Relaxed point defects in GeSe2 (Fdd2)

Each is one defect in a periodic cell, named by the atoms that it adds and removes. Nearby atoms may have rearranged, and its site needn't be the most stable one. Unless it was free, the lattice is the bulk crystal's, which may come from another functional.

In in place of one Ge atom (Ge17InSe36, charge -1), relaxed in r2SCAN+rVV10:
54
Lattice="12.3823 0 0 6.1911 0 -10.7439 6.1911 11.8356 0" pbc="T T T"
Ge 20.037 3.308 -10.71
Ge 10.92 8.526 -10.716
In 6.188 -0.001 -10.607
Se 19.677 5.578 -10.159
Se 11.271 6.255 -10.168
Se 13.055 3.041 -9.415
Se 17.899 8.791 -9.416
Se 6.83 1.945 -9.019
Ge 10.767 2.627 -8.983
Ge 20.186 9.21 -8.987
Se 11.743 9.885 -9.022
Ge 9.286 5.913 -8.923
Se 10.341 0.438 -8.201
Se 20.613 11.399 -8.205
Se 16.178 2.854 -7.658
Se 14.778 8.982 -7.658
Se 9.845 4.16 -7.414
Se 8.73 7.675 -7.423
Ge 13.894 3.275 -7.209
Ge 17.062 8.559 -7.209
Ge 18.573 11.834 -7.065
Se 13.455 5.484 -6.489
Se 17.502 6.352 -6.483
Se 6.902 3.105 -5.839
Se 11.669 8.734 -5.842
Se 12.974 1.78 -5.6
Se 17.985 10.052 -5.6
Ge 4.621 2.636 -5.446
Ge 13.951 9.199 -5.445
Ge 15.476 5.92 -5.313
Se 4.181 0.418 -4.758
Se 14.391 11.416 -4.754
Se 9.976 2.888 -4.027
Se 8.6 8.943 -4.029
Se 16.04 4.126 -3.853
Se 14.91 7.709 -3.849
Ge 7.693 3.307 -3.619
Ge 10.883 8.53 -3.62
Ge 12.379 11.832 -3.555
Se 7.253 5.501 -2.869
Se 11.322 6.337 -2.866
Se 13.027 3.031 -2.181
Se 17.93 8.809 -2.187
Se 6.693 1.791 -2.084
Se 11.875 10.043 -2.076
Ge 10.728 2.579 -1.79
Ge 7.846 9.254 -1.792
Ge 9.286 5.92 -1.701
Se 10.154 0.456 -1.074
Se 8.414 11.376 -1.073
Se 3.747 2.822 -0.442
Se 14.828 9.011 -0.445
Se 9.831 4.15 -0.234
Se 8.742 7.686 -0.23

In in place of one Ge atom (Ge17InSe36, charge +1), loosely relaxed in r2SCAN+rVV10:
54
Lattice="12.3823 0 0 6.1911 0 -10.7439 6.1911 11.8356 0" pbc="T T T"
Ge 18.485 0.162 -10.554
Ge 11.049 8.647 -10.432
Se 17.826 8.618 -9.47
Se 13.238 3.103 -9.421
Se 11.951 6.795 -9.243
Se 6.764 1.938 -9.125
Ge 10.972 2.636 -9.085
Se 11.546 10.419 -8.957
Ge 20.066 8.955 -8.816
Se 10.468 0.364 -8.739
Ge 9.821 5.982 -8.676
Se 20.601 11.184 -8.269
Se 14.595 9.011 -7.724
Se 16.125 2.747 -7.565
Se 9.882 3.973 -7.458
Se 8.432 7.285 -7.28
Ge 16.854 8.479 -7.306
Ge 18.501 11.716 -7.277
Ge 13.856 3.191 -7.145
Se 17.278 6.259 -6.643
Se 13.29 5.321 -6.278
Se 11.528 8.709 -5.861
Se 17.827 10.004 -5.766
Se 12.747 1.631 -5.739
Se 6.787 3.108 -5.716
Ge 13.812 9.206 -5.49
Ge 4.524 2.614 -5.347
Ge 15.367 5.894 -5.298
Se 14.241 11.422 -4.791
Se 4.043 0.445 -4.563
Se 9.772 2.85 -4.084
Se 8.445 9.101 -3.977
Se 14.888 7.765 -3.919
Se 16.006 4.171 -3.789
Ge 10.731 8.567 -3.636
Ge 7.545 3.276 -3.485
Ge 12.291 11.787 -3.485
Se 11.104 6.326 -3.033
Se 12.97 3.226 -2.673
Se 7.095 5.431 -2.624
Ge 10.789 2.711 -1.968
Se 17.835 8.804 -1.961
Se 11.815 9.96 -2.043
Se 6.695 1.662 -1.945
Ge 9.224 5.889 -1.66
Ge 7.762 9.266 -1.724
Se 10.444 0.489 -1.242
Se 8.195 11.396 -0.784
Se 4.074 3.34 -0.541
In 13.824 3.237 -0.332
Se 9.993 4.152 -0.231
Se 15.206 5.638 -0.224
Se 8.779 7.729 -0.215
Se 14.867 8.488 -0.196

In in place of one Ge atom (Ge17InSe36, atomic moments summing to 0.6 μB), relaxed in r2SCAN+rVV10:
54
Lattice="12.3823 0 0 6.1911 0 -10.7439 6.1911 11.8356 0" pbc="T T T"
In 6.222 0.018 -10.615
Ge 10.949 8.558 -10.614
Se 19.774 5.67 -10.314
Se 11.362 6.316 -9.989
Se 13.029 3.114 -9.439
Se 17.904 8.819 -9.389
Se 6.703 2.069 -9.101
Ge 10.753 2.621 -9.029
Se 11.721 9.991 -8.953
Ge 9.292 5.928 -8.9
Ge 20.192 9.209 -8.927
Se 10.412 0.382 -8.361
Se 20.655 11.385 -8.13
Se 16.126 2.821 -7.635
Se 14.776 9.002 -7.642
Se 9.73 4.089 -7.458
Se 8.679 7.636 -7.362
Ge 13.848 3.306 -7.222
Ge 17.06 8.57 -7.183
Ge 12.381 0.011 -7.073
Se 13.465 5.536 -6.545
Se 17.506 6.361 -6.464
Se 6.829 3.103 -5.834
Se 11.656 8.732 -5.808
Se 12.875 1.835 -5.624
Se 17.976 10.084 -5.587
Ge 4.553 2.631 -5.416
Ge 13.944 9.21 -5.43
Ge 15.464 5.941 -5.315
Se 14.373 11.434 -4.753
Se 4.153 0.408 -4.712
Se 9.935 2.883 -4.095
Se 8.601 8.927 -3.965
Se 15.968 4.135 -3.846
Se 14.919 7.728 -3.837
Ge 7.659 3.308 -3.63
Ge 10.896 8.519 -3.579
Ge 6.181 0.002 -3.531
Se 7.285 5.538 -2.959
Se 11.35 6.337 -2.79
Se 13.025 3.061 -2.25
Se 6.707 1.796 -2.056
Se 17.943 8.859 -2.097
Se 11.904 10.04 -2.052
Ge 10.727 2.586 -1.88
Ge 9.278 5.894 -1.7
Ge 7.891 9.235 -1.717
Se 10.274 0.364 -1.322
Se 8.488 11.358 -0.995
Se 3.723 2.779 -0.49
Se 14.852 8.992 -0.387
Se 9.793 4.069 -0.27
Se 8.712 7.611 -0.167
Ge 13.842 3.363 -0.039

V in place of one Ge atom (Ge17Se36V, charge +1), loosely relaxed in r2SCAN+rVV10:
54
Lattice="12.3823 0 0 6.1911 0 -10.7439 6.1911 11.8356 0" pbc="T T T"
Ge 12.405 11.803 -10.693
Se 19.758 5.456 -10.099
Se 11.358 6.346 -10.042
Se 13.091 3.085 -9.423
Se 17.847 8.754 -9.422
Se 6.792 1.829 -9.275
Se 11.802 10.051 -9.198
Ge 20.126 9.192 -9.005
Ge 10.839 2.65 -8.871
Ge 9.377 5.946 -8.817
Se 10.342 0.446 -8.26
Se 20.592 11.391 -8.276
Se 16.203 2.845 -7.625
Se 14.772 8.994 -7.627
Se 8.658 7.689 -7.392
Se 9.938 4.199 -7.31
Ge 13.929 3.297 -7.205
Ge 17.05 8.547 -7.2
Ge 18.581 11.826 -7.097
Se 13.475 5.485 -6.461
Se 17.523 6.358 -6.453
Se 6.902 3.064 -5.848
Se 11.681 8.734 -5.833
Se 12.938 1.794 -5.648
Se 17.983 10.069 -5.62
Ge 4.62 2.621 -5.407
Ge 13.96 9.189 -5.409
Ge 15.495 5.929 -5.291
Se 4.163 0.426 -4.677
Se 14.395 11.389 -4.675
Se 8.583 8.978 -4.051
Se 9.988 2.863 -4.031
Se 16.057 4.135 -3.832
Se 14.897 7.693 -3.814
Ge 7.687 3.283 -3.625
Ge 10.867 8.547 -3.619
Ge 12.376 11.823 -3.507
Se 7.237 5.474 -2.873
Se 11.286 6.34 -2.875
Se 17.859 8.762 -2.267
Se 13.083 3.06 -2.19
Se 6.748 1.776 -2.035
Se 11.799 10.048 -2.029
Ge 10.715 2.619 -1.798
Ge 7.764 9.184 -1.842
Ge 9.256 5.933 -1.713
Se 10.355 0.412 -1.071
Se 8.219 11.402 -1.136
Se 14.763 8.934 -0.466
Se 3.774 2.966 -0.37
Se 9.839 4.151 -0.23
Se 8.674 7.696 -0.227
V 13.917 3.3 -0.076
Ge 4.674 8.549 -0.054

V in place of one Ge atom (Ge17Se36V, charge -1, atomic moments summing to 1.8 μB), loosely relaxed in r2SCAN+rVV10:
54
Lattice="12.3823 0 0 6.1911 0 -10.7439 6.1911 11.8356 0" pbc="T T T"
Ge 19.938 3.141 -10.67
Ge 10.853 8.566 -10.522
Se 11.199 6.258 -10.188
Se 19.544 5.354 -9.865
Se 17.815 8.741 -9.494
Se 13.02 2.976 -9.378
Se 6.579 1.568 -9.302
Ge 20.092 9.18 -9.035
Se 11.582 10.131 -8.97
Ge 10.732 2.629 -8.898
Ge 9.237 5.869 -8.872
Se 20.513 11.395 -8.334
Se 10.264 0.468 -8.066
Se 16.163 2.835 -7.733
Se 14.704 9.038 -7.66
Se 8.707 7.706 -7.446
Se 9.947 4.218 -7.311
Ge 16.984 8.533 -7.288
Ge 13.891 3.222 -7.189
Ge 18.545 11.788 -7.061
Se 17.388 6.287 -6.683
Se 13.395 5.415 -6.435
Se 6.956 3.092 -6.046
Se 11.691 8.738 -5.744
Se 18.025 9.929 -5.655
Se 13.041 1.68 -5.571
Ge 4.691 2.633 -5.553
Ge 15.46 5.872 -5.355
Ge 13.984 9.204 -5.408
Se 4.305 0.391 -4.914
Se 14.49 11.395 -4.679
Se 10.064 2.845 -4.153
Se 16.093 4.079 -3.926
Se 15.053 7.705 -3.886
Se 8.647 8.966 -3.86
Ge 7.784 3.347 -3.836
Ge 6.249 0.072 -3.589
Ge 10.961 8.614 -3.496
Se 7.56 5.645 -3.329
Se 11.482 6.487 -2.613
Se 6.66 1.984 -2.237
Se 13.049 3.131 -2.207
Se 11.919 10.205 -2.014
Ge 10.767 2.57 -1.884
Se 17.995 9.317 -1.856
Ge 9.334 5.931 -1.762
Ge 7.995 9.237 -1.58
Se 10.233 0.418 -1.267
Se 8.47 11.291 -0.672
Se 14.789 8.912 -0.456
Se 9.68 4.063 -0.378
Se 3.702 2.859 -0.345
V 18.459 11.475 -0.16
Se 8.59 7.471 -0.119

V in place of one Ge atom (Ge17Se36V, atomic moments summing to 1 μB), relaxed in r2SCAN+rVV10:
54
Lattice="12.3823 0 0 6.1911 0 -10.7439 6.1911 11.8356 0" pbc="T T T"
Ge 19.998 3.144 -10.734
Ge 10.816 8.57 -10.578
Se 11.229 6.287 -10.19
Se 19.556 5.339 -9.934
Se 17.789 8.701 -9.508
Se 13.034 2.993 -9.385
Se 6.615 1.535 -9.327
Ge 20.057 9.173 -9.055
Se 11.609 10.165 -9.03
Ge 10.751 2.625 -8.906
Ge 9.242 5.877 -8.905
Se 20.472 11.4 -8.402
Se 10.264 0.471 -8.07
Se 16.164 2.841 -7.715
Se 14.705 9.029 -7.635
Se 8.713 7.713 -7.481
Se 9.932 4.22 -7.345
Ge 16.986 8.516 -7.286
Ge 13.892 3.234 -7.189
Ge 18.546 11.791 -7.067
Se 17.394 6.283 -6.653
Se 13.397 5.414 -6.409
Se 6.942 3.09 -6.036
Se 11.702 8.739 -5.717
Se 18.039 9.927 -5.676
Se 13.065 1.673 -5.582
Ge 4.677 2.626 -5.53
Ge 13.997 9.19 -5.377
Ge 15.466 5.862 -5.328
Se 4.295 0.387 -4.884
Se 14.492 11.38 -4.631
Se 10.064 2.759 -4.188
Se 16.103 4.073 -3.896
Se 15.051 7.687 -3.857
Ge 7.793 3.335 -3.84
Se 8.648 8.976 -3.832
Ge 6.244 0.079 -3.566
Ge 10.968 8.622 -3.47
Se 7.598 5.647 -3.387
Se 11.492 6.506 -2.563
Se 6.688 1.99 -2.221
Se 13.069 3.035 -2.249
Se 11.886 10.226 -1.982
Ge 10.769 2.583 -1.934
Se 17.978 9.422 -1.863
Ge 9.332 5.927 -1.78
Ge 7.973 9.227 -1.573
Se 10.18 0.484 -1.07
Se 8.422 11.292 -0.622
Se 14.761 8.936 -0.487
Se 3.74 2.815 -0.376
Se 9.689 4.044 -0.403
Se 8.546 7.45 -0.125
V 18.436 11.566 -0.103

Sb in place of one Ge atom (Ge17SbSe36, charge +1), loosely relaxed in r2SCAN+rVV10:
54
Lattice="12.3823 0 0 6.1911 0 -10.7439 6.1911 11.8356 0" pbc="T T T"
Sb 12.365 11.829 -10.661
Se 19.67 5.512 -10.206
Se 11.306 6.29 -10.144
Se 13.105 3.072 -9.411
Se 17.85 8.746 -9.439
Se 6.832 1.893 -9.141
Se 11.712 9.937 -9.129
Ge 10.824 2.603 -9.025
Ge 9.277 5.898 -8.96
Ge 20.13 9.189 -9.025
Se 10.364 0.419 -8.258
Se 20.593 11.372 -8.261
Se 16.174 2.813 -7.581
Se 14.768 9.003 -7.622
Se 9.788 4.102 -7.5
Se 8.738 7.671 -7.487
Ge 13.894 3.274 -7.183
Ge 17.045 8.527 -7.216
Ge 18.574 11.815 -7.085
Se 17.477 6.324 -6.491
Se 13.444 5.467 -6.44
Se 6.871 3.088 -5.801
Se 11.692 8.732 -5.821
Se 12.96 1.755 -5.611
Se 17.996 10.023 -5.631
Ge 4.593 2.638 -5.361
Ge 13.972 9.202 -5.404
Ge 15.473 5.91 -5.286
Se 14.402 11.402 -4.658
Se 4.147 0.458 -4.567
Se 10.004 2.895 -4.065
Se 8.583 8.95 -4.06
Se 16.068 4.163 -3.784
Se 14.894 7.693 -3.82
Ge 7.716 3.277 -3.602
Ge 10.87 8.555 -3.609
Ge 6.203 0.002 -3.457
Se 11.312 6.364 -2.855
Se 7.257 5.463 -2.842
Se 13.099 2.93 -2.287
Se 17.865 8.85 -2.266
Se 6.905 1.731 -1.974
Se 11.725 10.081 -1.99
Ge 10.781 2.698 -1.85
Ge 7.798 9.119 -1.844
Ge 9.287 5.916 -1.699
Se 10.185 0.503 -1.077
Se 8.361 11.327 -1.083
Se 3.836 2.779 -0.513
Se 14.747 8.996 -0.509
Se 9.92 4.169 -0.211
Se 8.662 7.657 -0.199
Ge 13.962 3.314 -0.115
Ge 4.62 8.477 -0.089

Sb in place of one Ge atom (Ge17SbSe36, charge -1), relaxed in r2SCAN+rVV10:
54
Lattice="12.3823 0 0 6.1911 0 -10.7439 6.1911 11.8356 0" pbc="T T T"
Ge 20.002 3.2 -10.609
Ge 10.964 8.643 -10.602
Se 19.638 5.488 -10.126
Se 11.331 6.359 -10.098
Se 13.05 3.019 -9.47
Se 17.904 8.813 -9.474
Se 6.853 1.704 -8.986
Ge 10.773 2.633 -8.98
Ge 20.18 9.202 -8.986
Se 11.728 10.144 -8.983
Ge 9.285 5.923 -8.941
Se 10.336 0.458 -8.166
Se 20.607 11.383 -8.189
Se 16.168 2.787 -7.719
Se 14.791 9.041 -7.727
Se 9.87 4.185 -7.417
Se 8.691 7.654 -7.412
Ge 13.899 3.271 -7.273
Ge 17.06 8.56 -7.275
Ge 18.572 11.834 -7.051
Se 13.479 5.503 -6.607
Se 17.488 6.334 -6.591
Se 6.871 3.133 -5.906
Se 11.69 8.694 -5.917
Se 12.951 1.825 -5.628
Se 18.011 10.004 -5.631
Ge 4.596 2.607 -5.5
Ge 13.964 9.222 -5.513
Ge 15.478 5.92 -5.39
Se 4.173 0.366 -4.852
Se 14.372 11.472 -4.889
Se 9.927 2.865 -3.935
Se 15.961 4.097 -3.929
Se 14.98 7.742 -3.93
Se 8.646 8.969 -3.936
Ge 7.629 3.33 -3.673
Ge 10.942 8.496 -3.68
Ge 12.379 11.832 -3.637
Se 7.238 5.532 -2.906
Se 11.329 6.295 -2.907
Se 6.514 1.853 -2.191
Se 12.072 9.966 -2.2
Se 12.874 2.659 -2.001
Se 18.086 9.187 -1.997
Ge 9.283 5.915 -1.742
Ge 10.468 2.522 -1.636
Ge 8.109 9.313 -1.636
Se 9.66 0.62 -0.677
Se 8.92 11.212 -0.681
Se 3.722 2.882 -0.421
Se 14.863 8.948 -0.421
Sb 12.386 0.006 -0.211
Se 9.861 4.272 -0.166
Se 8.709 7.558 -0.166

Sb in place of one Ge atom (Ge17SbSe36, atomic moments summing to 0.7 μB), relaxed in r2SCAN+rVV10:
54
Lattice="12.3823 0 0 6.1911 0 -10.7439 6.1911 11.8356 0" pbc="T T T"
Ge 20.053 3.224 -10.661
Ge 10.912 8.612 -10.654
Se 19.639 5.483 -10.132
Se 11.326 6.358 -10.105
Se 13.077 3.062 -9.47
Se 17.879 8.774 -9.472
Se 6.875 1.718 -9.028
Ge 10.802 2.63 -9.012
Ge 20.151 9.208 -9.004
Se 11.707 10.122 -9.026
Ge 9.286 5.912 -8.944
Se 10.356 0.45 -8.224
Se 20.604 11.391 -8.225
Se 16.183 2.79 -7.683
Se 14.775 9.039 -7.692
Se 9.854 4.151 -7.445
Se 8.705 7.67 -7.446
Ge 13.909 3.282 -7.263
Ge 17.05 8.558 -7.262
Ge 18.573 11.829 -7.076
Se 13.476 5.504 -6.585
Se 17.481 6.341 -6.568
Se 6.874 3.097 -5.854
Se 11.685 8.743 -5.87
Se 12.955 1.811 -5.647
Se 18 10.02 -5.637
Ge 4.59 2.628 -5.456
Ge 13.97 9.211 -5.47
Ge 15.473 5.924 -5.366
Se 4.157 0.429 -4.697
Se 14.396 11.416 -4.731
Se 9.981 2.91 -3.991
Se 8.592 8.92 -3.99
Se 15.964 4.116 -3.896
Se 14.97 7.729 -3.898
Ge 10.895 8.518 -3.653
Ge 7.679 3.315 -3.643
Ge 6.19 -0.001 -3.55
Se 7.239 5.505 -2.88
Se 11.33 6.33 -2.882
Se 6.723 1.792 -2.076
Se 12.969 2.654 -2.059
Se 17.989 9.18 -2.058
Se 11.868 10.029 -2.085
Ge 10.595 2.603 -1.723
Ge 9.286 5.915 -1.735
Ge 7.979 9.228 -1.721
Se 9.817 0.611 -0.809
Se 8.76 11.218 -0.806
Se 3.76 2.865 -0.463
Se 14.821 8.963 -0.45
Se 9.902 4.251 -0.184
Se 8.673 7.578 -0.182
Sb 12.386 0.002 -0.146

Cu in place of one Ge atom (CuGe17Se36, charge -3), relaxed in r2SCAN+rVV10:
54
Lattice="12.3823 0 0 6.1911 0 -10.7439 6.1911 11.8356 0" pbc="T T T"
Ge 19.954 3.211 -10.608
Ge 10.998 8.621 -10.61
Cu 12.384 11.83 -10.458
Se 19.674 5.525 -10.058
Se 11.272 6.303 -10.073
Se 13.045 2.977 -9.442
Se 17.909 8.851 -9.444
Se 6.806 1.815 -8.98
Se 11.762 10.017 -8.979
Ge 10.752 2.638 -8.95
Ge 9.286 5.915 -8.86
Ge 20.199 9.2 -8.948
Se 10.322 0.461 -8.137
Se 20.636 11.378 -8.137
Se 16.24 2.812 -7.767
Se 14.716 9.026 -7.767
Ge 13.95 3.239 -7.268
Se 9.902 4.175 -7.343
Se 8.673 7.659 -7.347
Ge 17.006 8.597 -7.267
Ge 18.573 11.831 -7.037
Se 13.482 5.478 -6.624
Se 17.473 6.36 -6.616
Se 6.964 3.095 -5.895
Se 11.606 8.745 -5.901
Se 13.01 1.796 -5.601
Se 17.946 10.033 -5.595
Ge 4.678 2.633 -5.55
Ge 13.892 9.207 -5.55
Ge 15.474 5.921 -5.418
Se 4.209 0.421 -4.844
Se 14.369 11.416 -4.839
Se 9.998 2.804 -3.999
Se 16.004 4.1 -3.974
Se 14.94 7.737 -3.97
Se 8.579 9.027 -3.994
Ge 10.85 8.545 -3.651
Ge 7.73 3.299 -3.65
Ge 12.381 11.828 -3.599
Se 7.288 5.513 -2.955
Se 11.286 6.332 -2.948
Se 6.646 1.801 -2.139
Se 13.01 3.118 -2.131
Se 17.948 8.721 -2.131
Se 11.925 10.032 -2.122
Ge 10.751 2.45 -1.718
Ge 9.286 5.915 -1.708
Ge 7.824 9.383 -1.714
Se 10.299 0.417 -0.871
Se 8.278 11.416 -0.869
Se 3.701 2.845 -0.378
Se 14.87 8.992 -0.376
Se 9.792 4.133 -0.261
Se 8.775 7.694 -0.258

Cu in place of one Ge atom (CuGe17Se36, charge -1), loosely relaxed in r2SCAN+rVV10:
54
Lattice="12.3823 0 0 6.1911 0 -10.7439 6.1911 11.8356 0" pbc="T T T"
Ge 10.952 8.59 -10.677
Se 20.665 5.099 -10.614
Ge 6.188 0.162 -10.447
Se 11.733 6.57 -9.713
Se 17.82 8.674 -9.476
Se 13.045 3.013 -9.402
Se 11.676 10.156 -9.089
Ge 20.1 9.115 -9.011
Se 6.989 1.684 -8.919
Ge 10.754 2.729 -8.873
Ge 9.623 5.995 -8.813
Se 20.5 11.368 -8.438
Se 10.22 0.513 -8.249
Se 16.19 2.799 -7.702
Se 14.706 9.002 -7.654
Se 8.552 7.584 -7.392
Ge 16.989 8.526 -7.258
Ge 13.913 3.216 -7.209
Se 9.995 4.255 -7.238
Ge 18.511 11.834 -7.199
Se 13.452 5.43 -6.492
Se 17.464 6.341 -6.486
Se 6.884 3.093 -5.825
Se 11.619 8.709 -5.839
Se 17.984 10.033 -5.717
Se 12.962 1.694 -5.646
Ge 4.611 2.594 -5.491
Ge 13.9 9.178 -5.427
Ge 15.45 5.878 -5.311
Se 4.154 0.376 -4.806
Se 14.355 11.373 -4.662
Se 9.861 2.714 -3.987
Se 8.536 9.027 -4.023
Se 15.993 4.052 -3.889
Se 14.879 7.675 -3.857
Ge 7.627 3.287 -3.583
Ge 10.812 8.536 -3.613
Ge 12.309 11.825 -3.528
Se 7.218 5.524 -2.935
Se 11.25 6.338 -2.875
Se 13.014 3.169 -2.328
Se 17.837 8.824 -2.18
Se 6.543 1.803 -2.047
Se 11.786 10.042 -2.045
Ge 10.843 2.666 -1.808
Ge 7.74 9.295 -1.796
Ge 9.217 5.923 -1.7
Se 8.14 11.48 -1.022
Se 10.343 0.55 -0.862
Se 14.809 8.723 -0.414
Se 3.759 3.42 -0.308
Se 9.746 4.147 -0.257
Se 8.682 7.733 -0.252
Cu 13.733 2.742 -0.167

Cu in place of one Ge atom (CuGe17Se36, charge +1, atomic moments summing to 1.4 μB), loosely relaxed in r2SCAN+rVV10:
54
Lattice="12.3823 0 0 6.1911 0 -10.7439 6.1911 11.8356 0" pbc="T T T"
Ge 18.526 0.121 -10.605
Ge 10.974 8.618 -10.514
Se 17.783 8.609 -9.499
Se 13.107 3.03 -9.365
Se 11.856 6.704 -9.401
Se 6.563 2.023 -9.269
Ge 10.832 2.637 -8.962
Se 11.502 10.377 -9.031
Ge 20.036 8.984 -8.902
Ge 9.722 5.969 -8.713
Se 10.329 0.398 -8.458
Se 20.527 11.223 -8.323
Se 14.602 8.998 -7.694
Se 16.078 2.787 -7.589
Se 9.891 4.069 -7.342
Se 8.437 7.376 -7.315
Ge 16.868 8.453 -7.315
Ge 18.495 11.714 -7.176
Ge 13.811 3.177 -7.101
Se 17.266 6.223 -6.676
Se 13.278 5.31 -6.227
Se 6.852 3.06 -5.89
Se 11.584 8.718 -5.771
Se 17.897 9.917 -5.74
Se 12.847 1.591 -5.614
Ge 4.591 2.596 -5.412
Ge 13.878 9.188 -5.442
Ge 15.383 5.864 -5.283
Se 4.151 0.399 -4.695
Se 14.356 11.391 -4.726
Se 9.909 2.818 -4.176
Se 14.948 7.732 -3.878
Se 8.557 9.078 -3.882
Se 16.097 4.13 -3.815
Ge 7.666 3.323 -3.682
Ge 6.175 0.025 -3.511
Ge 10.851 8.613 -3.518
Se 7.3 5.574 -3.054
Se 11.328 6.445 -2.699
Se 13.051 3.475 -2.375
Se 6.706 1.846 -2.077
Ge 10.853 2.718 -2.012
Se 17.869 8.825 -2.011
Se 11.868 10.113 -1.983
Ge 9.237 5.904 -1.715
Ge 7.794 9.232 -1.648
Se 10.655 0.421 -1.507
Se 8.282 11.353 -0.715
Se 3.796 3.206 -0.436
Se 9.74 4.022 -0.361
Se 14.819 8.47 -0.271
Cu 13.815 3.046 -0.23
Se 15.019 5.366 -0.186
Se 8.667 7.607 -0.147

Cu in place of one Ge atom (CuGe17Se36, charge -2, atomic moments summing to 0.7 μB), relaxed in r2SCAN+rVV10:
54
Lattice="12.3823 0 0 6.1911 0 -10.7439 6.1911 11.8356 0" pbc="T T T"
Ge 20.02 3.265 -10.659
Ge 10.952 8.573 -10.663
Cu 12.392 11.83 -10.569
Se 19.676 5.55 -10.08
Se 11.283 6.288 -10.079
Se 13.056 2.995 -9.455
Se 17.906 8.833 -9.463
Se 6.786 1.829 -9.096
Se 11.794 10.003 -9.091
Ge 10.764 2.641 -8.984
Ge 20.194 9.199 -8.985
Ge 9.291 5.909 -8.871
Se 10.34 0.459 -8.181
Se 20.622 11.383 -8.19
Se 14.738 9.026 -7.756
Se 16.23 2.805 -7.749
Se 9.899 4.16 -7.364
Se 8.688 7.671 -7.38
Ge 13.944 3.249 -7.272
Ge 17.025 8.585 -7.276
Ge 18.576 11.827 -7.06
Se 13.481 5.481 -6.614
Se 17.482 6.355 -6.61
Se 6.969 3.079 -5.893
Se 11.614 8.752 -5.895
Se 13.009 1.79 -5.625
Se 17.956 10.032 -5.618
Ge 4.674 2.624 -5.533
Ge 13.909 9.206 -5.539
Ge 15.481 5.915 -5.412
Se 4.193 0.418 -4.817
Se 14.387 11.412 -4.821
Se 16.035 4.109 -3.96
Se 14.925 7.722 -3.961
Se 10.007 2.739 -3.938
Se 8.576 9.086 -3.941
Ge 7.735 3.276 -3.648
Ge 10.85 8.555 -3.648
Ge 12.387 11.831 -3.603
Se 7.29 5.497 -2.967
Se 11.292 6.336 -2.961
Se 17.965 8.737 -2.151
Se 6.66 1.795 -2.13
Se 13.005 3.106 -2.145
Se 11.93 10.032 -2.127
Ge 10.749 2.523 -1.66
Ge 9.289 5.916 -1.737
Ge 7.839 9.308 -1.661
Se 10.273 0.483 -0.717
Se 8.313 11.351 -0.726
Se 3.744 2.847 -0.433
Se 14.845 8.988 -0.43
Se 9.811 4.194 -0.222
Se 8.769 7.634 -0.219

Cu in place of one Ge atom (CuGe17Se36, atomic moments summing to 0.7 μB), loosely relaxed in r2SCAN+rVV10:
54
Lattice="12.3823 0 0 6.1911 0 -10.7439 6.1911 11.8356 0" pbc="T T T"
Ge 18.506 0.139 -10.594
Ge 10.995 8.627 -10.464
Se 17.798 8.63 -9.504
Se 6.567 2.019 -9.261
Se 13.064 3.009 -9.337
Se 11.898 6.774 -9.294
Se 11.472 10.414 -9.008
Ge 10.778 2.65 -8.912
Ge 20.049 8.995 -8.887
Ge 9.756 6.004 -8.714
Se 10.263 0.42 -8.369
Se 20.484 11.257 -8.369
Se 14.593 9.031 -7.706
Se 16.072 2.818 -7.594
Se 9.923 4.129 -7.288
Se 8.455 7.401 -7.302
Ge 16.857 8.468 -7.335
Ge 18.475 11.727 -7.175
Ge 13.803 3.168 -7.083
Se 17.237 6.229 -6.728
Se 13.272 5.301 -6.201
Se 6.857 3.046 -5.912
Se 11.562 8.721 -5.77
Se 17.902 9.906 -5.751
Se 12.873 1.563 -5.593
Ge 13.856 9.205 -5.456
Ge 4.593 2.628 -5.416
Ge 15.393 5.842 -5.29
Se 4.135 0.418 -4.73
Se 14.338 11.4 -4.725
Se 9.907 2.73 -4.196
Se 14.955 7.739 -3.923
Se 8.548 9.081 -3.87
Se 16.168 4.171 -3.79
Ge 7.687 3.298 -3.704
Ge 6.147 0.036 -3.525
Ge 10.841 8.588 -3.51
Se 7.371 5.569 -3.122
Se 11.367 6.411 -2.76
Se 13.125 3.353 -2.514
Se 6.653 1.865 -2.095
Ge 10.957 2.695 -2.058
Se 17.881 8.785 -1.97
Se 11.865 10.113 -1.996
Ge 9.29 5.868 -1.743
Ge 7.804 9.206 -1.623
Se 10.638 0.412 -1.494
Se 8.271 11.316 -0.677
Se 3.712 3.239 -0.366
Se 9.731 3.963 -0.423
Cu 13.753 2.992 -0.296
Se 8.725 7.57 -0.167
Se 14.838 8.495 -0.247
Se 14.961 5.433 -0.104

Cu in place of one Ge atom (CuGe17Se36, charge +3), loosely relaxed in r2SCAN+rVV10:
54
Lattice="12.3823 0 0 6.1911 0 -10.7439 6.1911 11.8356 0" pbc="T T T"
Cu 8.311 3.607 -10.539
Ge 11.125 8.609 -10.477
Se 18.751 2.126 -10.144
Se 11.832 6.612 -9.454
Ge 11.188 2.436 -9.446
Se 13.255 3.434 -9.313
Se 17.889 8.665 -9.253
Se 11.597 10.48 -9.137
Ge 9.61 6.049 -8.941
Se 10.755 0.255 -8.762
Ge 20.111 9.003 -8.564
Se 9.346 3.724 -8.438
Se 20.748 11.185 -7.935
Se 14.672 9.163 -7.583
Se 16.063 2.808 -7.433
Se 8.59 7.263 -7.172
Ge 16.905 8.593 -7.082
Ge 18.604 11.779 -7.054
Ge 13.823 3.381 -7.021
Se 13.311 5.557 -6.274
Se 17.309 6.387 -6.347
Se 11.586 8.758 -5.815
Se 6.645 3.066 -5.72
Se 12.729 1.815 -5.618
Se 17.817 10.149 -5.521
Ge 13.834 9.317 -5.371
Ge 16.756 2.689 -5.196
Ge 15.323 6.052 -5.124
Se 14.091 11.581 -4.671
Se 3.816 0.545 -4.328
Se 9.84 2.878 -4.224
Se 8.532 8.924 -3.938
Se 15.762 4.217 -3.671
Se 14.853 7.92 -3.735
Ge 7.613 3.435 -3.62
Ge 10.824 8.489 -3.596
Ge 12.089 11.777 -3.421
Se 11.274 6.27 -2.917
Se 7.166 5.579 -2.834
Ge 10.791 2.597 -2.069
Se 10.731 0.211 -1.978
Se 17.942 8.735 -1.998
Se 6.663 1.738 -1.859
Se 11.741 9.962 -1.949
Ge 9.274 5.836 -1.711
Ge 7.901 9.081 -1.668
Se 13.256 2.835 -1.636
Se 4.591 2.702 -1.053
Se 8.384 11.231 -0.834
Se 9.722 3.893 -0.42
Se 14.491 6.261 -0.18
Ge 18.547 11.763 -0.25
Se 8.844 7.546 -0.119
Se 14.852 8.666 -0.113
